Relaxed structures from a DFT study of interstitial Co at the Lomer edge dislocation in Si (Fd-3m)

They can include metastable forms and reference structures, such as a clean host or a free molecule. Learned potentials proposed many of the starting structures, and made any amorphous part.

The defect in the dipole's cell (CoSi560, charge -1, net moment 2 μB), relaxed in r2SCAN:
561
Lattice="19.118 -19.3038 -1.9265 19.1181 19.3038 1.9234 0 0 15.3992" pbc="T T T"
Si 19.186 -17.249 -0.001
Si 21.208 -15.869 -0.002
Si 17.374 -15.844 -0.002
Si 15.89 -11.68 -0.002
Si 19.625 -11.742 -0.003
Si 23.469 -11.738 -0.004
Si 12.119 -11.555 -0.001
Si 21.551 -10.351 -0.004
Si 25.451 -10.376 -0.004
Si 10.192 -10.283 0
Si 14.046 -10.293 -0.002
Si 17.782 -10.319 -0.002
Si 8.276 -6.466 0
Si 12.122 -6.465 -0.001
Si 15.834 -6.305 -0.001
Si 19.541 -6.192 -0.003
Si 23.399 -6.176 -0.007
Si 31.279 -6.051 -0.008
Si 27.353 -6.049 -0.007
Si 10.199 -5.234 -0.001
Si 6.493 -5.017 0
Si 13.906 -5.016 -0.001
Si 17.59 -4.813 -0.003
Si 21.407 -4.802 -0.003
Si 25.292 -4.754 -0.01
Si 33.332 -4.741 -0.002
Si 29.322 -4.596 -0.013
Si 9.01 -1.24 0
Si 11.394 -1.239 0.001
Si 5.41 -0.763 0
Si 14.993 -0.762 -0.001
Si 1.534 -0.707 0
Si 18.86 -0.71 -0.001
Si 22.733 -0.666 0.001
Si 35.892 -0.665 -0.002
Si 26.663 -0.577 0.004
Si 31.945 -0.545 -0.002
Si 18.836 -18.593 1.923
Si 17.57 -14.487 1.922
Si 21.39 -14.498 1.922
Si 19.525 -13.11 1.922
Si 23.394 -13.14 1.921
Si 15.817 -12.994 1.923
Si 10.197 -9.002 1.924
Si 14.051 -9.008 1.923
Si 17.786 -8.982 1.922
Si 21.554 -8.96 1.92
Si 25.451 -8.941 1.92
Si 29.313 -8.935 1.921
Si 8.262 -7.741 1.925
Si 12.13 -7.74 1.924
Si 15.896 -7.62 1.923
Si 19.634 -7.562 1.921
Si 23.474 -7.576 1.919
Si 27.379 -7.493 1.92
Si 10.201 -3.988 1.925
Si 6.588 -3.716 1.925
Si 13.817 -3.714 1.925
Si 17.404 -3.456 1.922
Si 21.232 -3.43 1.924
Si 25.171 -3.362 1.915
Si 33.457 -3.342 1.924
Si 29.33 -3.146 1.908
Si 8.512 -2.473 1.924
Si 11.891 -2.474 1.925
Si 4.987 -2.096 1.925
Si 15.419 -2.095 1.923
Si 19.218 -2.052 1.924
Si 23.082 -2.02 1.924
Si 27.099 -1.96 1.901
Si 35.561 -2.02 1.922
Si 31.559 -1.9 1.922
Si 7.941 1.895 1.925
Si 12.457 1.896 1.925
Si 3.933 2.022 1.925
Si 16.457 2.027 1.925
Si 20.316 2.064 1.921
Si 24.109 2.11 1.948
Si 34.499 2.1 1.923
Si 27.564 2.477 1.915
Si 30.971 2.483 1.924
Si 10.201 3.108 1.925
Si 6.043 3.34 1.924
Si 14.353 3.342 1.928
Si 18.3 3.44 1.926
Si 22.127 3.47 1.928
Si 32.9 3.723 1.922
Si 25.665 3.791 1.854
Si 29.268 3.985 1.931
Si 8.259 7.478 1.923
Si 12.131 7.479 1.925
Si 16.036 7.569 1.926
Si 19.875 7.569 1.924
Si 23.606 7.63 1.927
Si 27.378 7.758 1.927
Si 10.196 8.92 1.924
Si 14.058 8.93 1.925
Si 17.952 8.96 1.925
Si 21.718 8.992 1.924
Si 25.451 9.016 1.924
Si 23.681 13.001 1.923
Si 16.107 13.138 1.925
Si 19.973 13.114 1.924
Si 18.108 14.501 1.924
Si 21.926 14.492 1.924
Si 19.186 -17.249 3.847
Si 21.208 -15.869 3.847
Si 17.374 -15.844 3.847
Si 15.89 -11.68 3.848
Si 19.625 -11.742 3.847
Si 23.469 -11.738 3.846
Si 12.119 -11.555 3.848
Si 21.552 -10.351 3.845
Si 25.451 -10.375 3.846
Si 10.192 -10.283 3.848
Si 14.046 -10.293 3.848
Si 17.782 -10.319 3.847
Si 8.276 -6.466 3.849
Si 12.122 -6.465 3.849
Si 15.833 -6.306 3.848
Si 19.541 -6.195 3.845
Si 23.401 -6.176 3.844
Si 27.354 -6.05 3.845
Si 31.277 -6.049 3.847
Si 10.199 -5.234 3.849
Si 6.493 -5.017 3.849
Si 13.906 -5.017 3.849
Si 17.589 -4.814 3.846
Si 21.407 -4.806 3.845
Si 25.296 -4.754 3.845
Si 33.333 -4.743 3.848
Si 29.319 -4.591 3.846
Si 9.011 -1.239 3.849
Si 5.41 -0.763 3.85
Si 14.997 -0.761 3.848
Si 1.532 -0.707 3.849
Si 18.872 -0.706 3.847
Si 26.712 -0.678 3.847
Si 35.885 -0.663 3.846
Si 22.746 -0.649 3.845
Si 31.92 -0.536 3.847
Si 7.547 0.545 3.849
Si 12.858 0.549 3.85
Si 3.599 0.668 3.849
Si 20.677 0.728 3.848
Si 24.638 0.673 3.849
Si 34.07 0.766 3.846
Si 28.039 1.218 3.846
Si 30.453 1.26 3.847
Co 25.799 2.587 3.847
Si 10.197 4.57 3.85
Si 6.17 4.738 3.848
Si 21.912 4.821 3.85
Si 25.591 5.036 3.847
Si 33.005 5.024 3.847
Si 29.296 5.242 3.846
Si 8.234 6.032 3.849
Si 23.663 6.31 3.848
Si 27.379 6.475 3.847
Si 31.221 6.472 3.846
Si 21.72 10.328 3.848
Si 25.455 10.301 3.848
Si 14.057 10.364 3.849
Si 16.034 11.735 3.85
Si 19.875 11.747 3.849
Si 23.611 11.688 3.848
Si 12.133 11.812 3.848
Si 22.116 15.848 3.849
Si 18.287 15.871 3.849
Si 20.305 17.253 3.848
Si 11.395 -1.238 3.85
Si 16.804 0.677 3.851
Si 14.221 4.74 3.851
Si 18.11 4.808 3.851
Si 12.159 6.034 3.851
Si 16.11 6.169 3.852
Si 19.968 6.203 3.851
Si 17.952 10.35 3.85
Si 24.11 2.109 5.749
Si 18.84 -18.593 5.772
Si 17.571 -14.488 5.771
Si 21.391 -14.498 5.772
Si 19.526 -13.11 5.771
Si 23.395 -13.14 5.771
Si 15.819 -12.993 5.773
Si 10.196 -9.004 5.774
Si 14.051 -9.008 5.773
Si 17.786 -8.982 5.772
Si 21.554 -8.96 5.77
Si 25.451 -8.941 5.771
Si 29.313 -8.935 5.772
Si 8.262 -7.742 5.774
Si 12.129 -7.741 5.774
Si 15.896 -7.621 5.773
Si 19.634 -7.563 5.771
Si 23.474 -7.576 5.77
Si 27.379 -7.493 5.772
Si 10.201 -3.987 5.774
Si 6.588 -3.715 5.774
Si 13.817 -3.713 5.773
Si 17.405 -3.456 5.77
Si 21.233 -3.43 5.765
Si 25.172 -3.362 5.773
Si 33.457 -3.342 5.771
Si 29.33 -3.146 5.785
Si 8.512 -2.473 5.773
Si 11.891 -2.473 5.775
Si 4.986 -2.096 5.774
Si 15.42 -2.095 5.772
Si 19.218 -2.052 5.771
Si 23.082 -2.02 5.768
Si 27.099 -1.96 5.791
Si 35.561 -2.019 5.771
Si 31.558 -1.899 5.772
Si 7.941 1.895 5.774
Si 12.457 1.896 5.774
Si 3.933 2.022 5.774
Si 16.457 2.026 5.775
Si 20.316 2.064 5.775
Si 34.5 2.1 5.769
Si 27.564 2.477 5.776
Si 30.971 2.483 5.769
Si 10.201 3.108 5.775
Si 6.043 3.34 5.773
Si 14.353 3.343 5.777
Si 18.299 3.44 5.777
Si 22.128 3.47 5.772
Si 32.9 3.723 5.771
Si 25.665 3.791 5.839
Si 29.268 3.985 5.762
Si 8.259 7.478 5.773
Si 12.131 7.479 5.775
Si 16.036 7.569 5.776
Si 19.875 7.569 5.776
Si 23.606 7.63 5.769
Si 27.378 7.758 5.767
Si 10.197 8.92 5.774
Si 14.058 8.93 5.775
Si 17.952 8.96 5.776
Si 21.718 8.992 5.773
Si 25.451 9.016 5.772
Si 23.681 13 5.773
Si 16.108 13.137 5.775
Si 19.973 13.114 5.774
Si 18.108 14.5 5.774
Si 21.926 14.492 5.774
Si 19.192 -17.25 7.697
Si 21.211 -15.869 7.697
Si 17.381 -15.844 7.697
Si 15.89 -11.68 7.698
Si 19.625 -11.742 7.696
Si 23.469 -11.738 7.696
Si 12.119 -11.559 7.696
Si 21.552 -10.351 7.695
Si 25.451 -10.376 7.696
Si 10.197 -10.279 7.702
Si 14.045 -10.295 7.697
Si 17.782 -10.319 7.698
Si 8.276 -6.465 7.698
Si 12.123 -6.463 7.697
Si 15.834 -6.306 7.698
Si 19.542 -6.192 7.694
Si 23.399 -6.176 7.696
Si 31.279 -6.051 7.703
Si 27.353 -6.05 7.698
Si 10.199 -5.233 7.699
Si 6.493 -5.016 7.699
Si 13.907 -5.015 7.698
Si 17.59 -4.813 7.695
Si 21.407 -4.802 7.693
Si 25.292 -4.754 7.699
Si 33.332 -4.741 7.697
Si 29.322 -4.597 7.706
Si 9.01 -1.24 7.699
Si 11.394 -1.239 7.7
Si 5.41 -0.763 7.699
Si 14.993 -0.762 7.697
Si 1.534 -0.707 7.699
Si 18.861 -0.71 7.696
Si 22.733 -0.666 7.689
Si 35.893 -0.665 7.696
Si 26.663 -0.577 7.688
Si 31.945 -0.544 7.695
Si 7.548 0.545 7.699
Si 12.855 0.548 7.7
Si 3.601 0.668 7.699
Si 16.798 0.676 7.7
Si 20.667 0.715 7.696
Si 24.546 0.766 7.676
Si 34.082 0.766 7.695
Si 28.095 1.227 7.688
Si 30.481 1.243 7.691
Si 10.198 4.57 7.699
Si 6.17 4.738 7.698
Si 14.221 4.739 7.701
Si 18.112 4.808 7.701
Si 21.923 4.819 7.699
Si 33.007 5.024 7.696
Si 25.602 5.079 7.745
Si 29.297 5.232 7.691
Si 8.235 6.032 7.699
Si 12.16 6.034 7.7
Si 16.112 6.169 7.702
Si 19.973 6.201 7.701
Si 23.658 6.333 7.704
Si 27.4 6.5 7.702
Si 31.22 6.468 7.693
Si 17.953 10.35 7.701
Si 21.721 10.328 7.698
Si 25.455 10.3 7.697
Si 14.057 10.364 7.7
Si 16.034 11.734 7.7
Si 19.875 11.747 7.699
Si 23.612 11.688 7.698
Si 12.133 11.812 7.7
Si 22.116 15.848 7.698
Si 18.286 15.872 7.698
Si 20.304 17.253 7.697
Si 18.843 -18.593 9.623
Si 17.572 -14.488 9.622
Si 21.391 -14.498 9.622
Si 19.526 -13.11 9.621
Si 23.395 -13.14 9.621
Si 15.818 -12.995 9.623
Si 10.201 -8.996 9.623
Si 14.05 -9.01 9.623
Si 17.787 -8.981 9.622
Si 21.553 -8.96 9.621
Si 25.45 -8.941 9.621
Si 29.313 -8.935 9.623
Si 8.263 -7.739 9.624
Si 12.134 -7.736 9.623
Si 15.896 -7.621 9.622
Si 19.635 -7.561 9.62
Si 23.472 -7.577 9.621
Si 27.378 -7.493 9.622
Si 10.2 -3.988 9.624
Si 6.587 -3.716 9.624
Si 13.816 -3.714 9.624
Si 17.401 -3.457 9.62
Si 21.226 -3.432 9.618
Si 25.163 -3.35 9.619
Si 33.456 -3.342 9.622
Si 29.311 -3.121 9.622
Si 8.511 -2.473 9.623
Si 11.89 -2.474 9.625
Si 4.986 -2.096 9.624
Si 15.417 -2.095 9.623
Si 19.213 -2.053 9.622
Si 23.069 -2.019 9.618
Si 35.562 -2.019 9.621
Si 27.06 -1.907 9.623
Si 31.558 -1.897 9.621
Si 7.942 1.895 9.624
Si 12.455 1.896 9.624
Si 3.936 2.022 9.624
Si 16.453 2.025 9.624
Si 20.306 2.055 9.622
Si 24.103 2.095 9.611
Si 34.511 2.099 9.62
Si 27.612 2.472 9.615
Si 30.989 2.474 9.617
Si 10.2 3.108 9.624
Si 6.044 3.34 9.623
Si 14.351 3.342 9.627
Si 18.295 3.437 9.625
Si 22.117 3.459 9.622
Si 25.694 3.723 9.629
Si 32.912 3.72 9.619
Si 29.3 3.989 9.619
Si 8.259 7.478 9.623
Si 12.132 7.478 9.625
Si 16.036 7.569 9.626
Si 19.876 7.567 9.627
Si 23.604 7.638 9.631
Si 27.382 7.764 9.631
Si 10.197 8.919 9.624
Si 14.058 8.93 9.626
Si 17.952 8.959 9.626
Si 21.715 8.997 9.627
Si 25.453 9.019 9.625
Si 23.681 13.002 9.622
Si 16.107 13.138 9.624
Si 19.972 13.115 9.623
Si 18.107 14.502 9.623
Si 21.926 14.493 9.623
Si 19.192 -17.25 11.548
Si 21.211 -15.869 11.547
Si 17.381 -15.844 11.547
Si 15.891 -11.68 11.547
Si 19.625 -11.743 11.547
Si 23.469 -11.739 11.546
Si 12.119 -11.559 11.549
Si 21.551 -10.352 11.545
Si 25.451 -10.376 11.546
Si 10.197 -10.279 11.545
Si 14.045 -10.295 11.549
Si 17.782 -10.318 11.547
Si 8.276 -6.465 11.55
Si 12.123 -6.463 11.55
Si 15.833 -6.306 11.547
Si 19.541 -6.193 11.545
Si 23.399 -6.174 11.544
Si 27.35 -6.045 11.545
Si 31.273 -6.044 11.547
Si 10.199 -5.233 11.549
Si 6.492 -5.016 11.549
Si 13.907 -5.015 11.549
Si 17.589 -4.813 11.546
Si 21.405 -4.802 11.545
Si 25.29 -4.747 11.544
Si 33.331 -4.741 11.547
Si 29.312 -4.583 11.546
Si 9.01 -1.24 11.549
Si 11.394 -1.239 11.55
Si 5.411 -0.763 11.549
Si 14.991 -0.762 11.547
Si 1.536 -0.707 11.549
Si 18.856 -0.711 11.547
Si 22.724 -0.672 11.545
Si 35.896 -0.666 11.546
Si 26.659 -0.554 11.545
Si 31.951 -0.546 11.546
Si 7.548 0.545 11.549
Si 12.854 0.548 11.55
Si 3.602 0.668 11.549
Si 20.662 0.714 11.548
Si 24.526 0.768 11.548
Si 34.087 0.766 11.546
Si 28.111 1.24 11.545
Si 30.493 1.244 11.546
Si 10.198 4.569 11.549
Si 6.17 4.738 11.548
Si 21.926 4.813 11.549
Si 25.601 5.031 11.546
Si 33.007 5.021 11.546
Si 29.303 5.234 11.546
Si 8.235 6.031 11.548
Si 23.671 6.315 11.547
Si 27.388 6.477 11.547
Si 31.224 6.47 11.546
Si 21.718 10.334 11.548
Si 25.455 10.305 11.548
Si 16.033 11.735 11.55
Si 23.611 11.691 11.548
Si 19.872 11.751 11.549
Si 22.116 15.848 11.548
Si 18.286 15.872 11.548
Si 20.305 17.253 11.548
Si 16.796 0.676 11.55
Si 14.221 4.739 11.551
Si 18.112 4.806 11.55
Si 12.16 6.033 11.55
Si 16.113 6.167 11.551
Si 19.975 6.197 11.55
Si 14.058 10.363 11.551
Si 17.952 10.351 11.55
Si 12.134 11.809 11.552
Si 18.84 -18.593 13.473
Si 17.571 -14.488 13.473
Si 21.39 -14.498 13.472
Si 19.525 -13.11 13.472
Si 23.395 -13.14 13.471
Si 15.819 -12.993 13.473
Si 10.196 -9.004 13.473
Si 14.051 -9.008 13.473
Si 17.786 -8.981 13.472
Si 21.553 -8.96 13.469
Si 25.45 -8.941 13.469
Si 29.313 -8.935 13.47
Si 8.262 -7.741 13.474
Si 12.13 -7.74 13.473
Si 15.896 -7.62 13.473
Si 19.634 -7.561 13.471
Si 23.472 -7.577 13.468
Si 27.378 -7.493 13.469
Si 10.201 -3.987 13.474
Si 6.587 -3.715 13.474
Si 13.816 -3.714 13.474
Si 17.401 -3.457 13.471
Si 21.226 -3.432 13.471
Si 25.163 -3.35 13.468
Si 33.456 -3.342 13.472
Si 29.311 -3.121 13.469
Si 8.511 -2.473 13.474
Si 11.89 -2.474 13.475
Si 4.986 -2.095 13.475
Si 15.418 -2.095 13.473
Si 19.213 -2.053 13.473
Si 23.069 -2.018 13.473
Si 35.561 -2.019 13.472
Si 27.06 -1.907 13.468
Si 31.558 -1.897 13.472
Si 7.942 1.895 13.474
Si 12.455 1.896 13.475
Si 3.936 2.021 13.474
Si 16.453 2.025 13.475
Si 20.306 2.055 13.474
Si 24.103 2.095 13.484
Si 34.511 2.099 13.471
Si 27.612 2.472 13.475
Si 30.988 2.475 13.476
Si 10.2 3.108 13.475
Si 6.044 3.34 13.473
Si 14.351 3.342 13.477
Si 18.295 3.437 13.476
Si 22.117 3.459 13.478
Si 25.694 3.723 13.464
Si 32.911 3.72 13.473
Si 29.299 3.989 13.474
Si 8.258 7.477 13.473
Si 12.132 7.478 13.475
Si 16.038 7.567 13.475
Si 19.876 7.567 13.473
Si 23.604 7.638 13.464
Si 27.383 7.764 13.463
Si 10.197 8.918 13.474
Si 14.06 8.927 13.475
Si 17.952 8.959 13.474
Si 21.715 8.997 13.47
Si 25.453 9.019 13.47
Si 23.681 13.002 13.473
Si 16.106 13.138 13.474
Si 19.972 13.116 13.474
Si 18.106 14.502 13.474
Si 21.925 14.493 13.473
Si 25.602 5.079 15.348
Si 7.548 0.545 15.399
Si 12.855 0.548 15.4
Si 3.601 0.668 15.399
Si 16.798 0.676 15.401
Si 20.667 0.715 15.4
Si 24.546 0.766 15.42
Si 34.082 0.766 15.396
Si 28.095 1.227 15.402
Si 30.481 1.243 15.402
Si 10.198 4.57 15.399
Si 6.17 4.738 15.398
Si 14.222 4.739 15.401
Si 18.112 4.808 15.4
Si 21.923 4.82 15.4
Si 33.007 5.024 15.397
Si 29.297 5.232 15.402
Si 8.235 6.031 15.398
Si 12.16 6.033 15.4
Si 16.112 6.168 15.401
Si 19.973 6.201 15.399
Si 23.658 6.333 15.391
Si 27.4 6.5 15.392
Si 31.22 6.468 15.399
Si 21.721 10.328 15.398
Si 25.455 10.3 15.398
Si 14.059 10.363 15.397
Si 17.952 10.35 15.399
Si 16.034 11.735 15.399
Si 19.874 11.747 15.398
Si 23.611 11.688 15.397
Si 12.134 11.81 15.395
Si 22.116 15.848 15.399
Si 18.286 15.872 15.399
Si 20.305 17.253 15.398
